Relaxed crystal structures

CdSb2O5 (Pbca), relaxed in r2SCAN:
{"group": "Pbca", "cell": {"a": 5.401, "b": 15.789, "c": 10.228}, "sites": [["Sb", "8c", 0.0215, 0.2294, 0.1472], ["Sb", "8c", 0.0551, 0.0521, 0.3725], ["Cd", "8c", -0.0043, 0.1011, 0.8638], ["O", "8c", 0.2354, 0.4998, 0.2246], ["O", "8c", 0.0724, 0.6615, 0.1925], ["O", "8c", 0.1319, 0.5602, 0.9587], ["O", "8c", 0.1581, 0.6105, 0.4414], ["O", "8c", 0.247, 0.1974, 0.7709]]}

Bi2CdO5 (Pbca), relaxed in r2SCAN:
{"group": "Pbca", "cell": {"a": 5.578, "b": 16.258, "c": 10.549}, "sites": [["Bi", "8c", 0.0353, 0.2413, 0.1434], ["Bi", "8c", 0.0592, 0.0606, 0.3767], ["Cd", "8c", -0.0081, 0.0923, 0.8563], ["O", "8c", 0.221, 0.503, 0.2301], ["O", "8c", 0.0885, 0.6705, 0.1954], ["O", "8c", 0.1637, 0.5546, 0.9622], ["O", "8c", 0.181, 0.6291, 0.4642], ["O", "8c", 0.2546, 0.1833, 0.7706]]}

Bi2HgO5 (Pbca), relaxed in r2SCAN:
{"group": "Pbca", "cell": {"a": 5.639, "b": 16.19, "c": 10.74}, "sites": [["Bi", "8c", 0.0142, 0.2389, 0.1466], ["Bi", "8c", 0.0419, 0.0575, 0.3724], ["Hg", "8c", -0.0127, 0.097, 0.8704], ["O", "8c", 0.2603, 0.5051, 0.2188], ["O", "8c", 0.0973, 0.6716, 0.1899], ["O", "8c", 0.1349, 0.5604, 0.9539], ["O", "8c", 0.1703, 0.6208, 0.4439], ["O", "8c", 0.2303, 0.1864, 0.773]]}

ZnSb2O5 (Pbca), relaxed in r2SCAN:
{"group": "Pbca", "cell": {"a": 5.394, "b": 15.746, "c": 9.614}, "sites": [["Sb", "8c", 0.1116, 0.2414, 0.1416], ["Sb", "8c", 0.1063, 0.058, 0.3807], ["Zn", "8c", 0.054, 0.1029, 0.8617], ["O", "8c", 0.1193, 0.5063, 0.2626], ["O", "8c", 0.0175, 0.6675, 0.2005], ["O", "8c", 0.1676, 0.5535, 0.9799], ["O", "8c", 0.1837, 0.6267, 0.4964], ["O", "8c", 0.3173, 0.1851, 0.7757]]}
